Relaxed crystal structures

Hf8Rh5B6 (Pm-3m), relaxed in r2SCAN:
{"group": "Pm-3m", "cell": {"a": 6.543}, "sites": [["Hf", "8g", 0.2506, 0.2506, 0.2506], ["Rh", "1a", 0, 0, 0], ["Rh", "1b", 0.5, 0.5, 0.5], ["Rh", "3c", 0, 0.5, 0.5], ["B", "6e", 0.3687, 0, 0]]}

Hf4Rh3B3 (Pm-3m), relaxed in r2SCAN:
{"group": "Pm-3m", "cell": {"a": 6.663}, "sites": [["Hf", "8g", 0.2565, 0.2565, 0.2565], ["Rh", "3d", 0.5, 0, 0], ["Rh", "3c", 0, 0.5, 0.5], ["B", "6e", 0.189, 0, 0]]}

Ta4Rh3B3 (Pm-3m), relaxed in r2SCAN:
{"group": "Pm-3m", "cell": {"a": 6.509}, "sites": [["Ta", "8g", 0.2532, 0.2532, 0.2532], ["Rh", "3d", 0.5, 0, 0], ["Rh", "3c", 0, 0.5, 0.5], ["B", "6e", 0.1934, 0, 0]]}

Hf3Ta3Rh8B6 (Pm-3m), no spin, relaxed in r2SCAN:
{"group": "Pm-3m", "cell": {"a": 6.735}, "sites": [["Rh", "8g", 0.2285, 0.2285, 0.2285], ["Ta", "3d", 0.5, 0, 0], ["Hf", "3c", 0, 0.5, 0.5], ["B", "6e", 0.1905, 0, 0]]}

Nb4Rh3B3 (Pm-3m), relaxed in r2SCAN:
{"group": "Pm-3m", "cell": {"a": 6.527}, "sites": [["Nb", "8g", 0.2539, 0.2539, 0.2539], ["Rh", "3d", 0.5, 0, 0], ["Rh", "3c", 0, 0.5, 0.5], ["B", "6e", 0.1929, 0, 0]]}
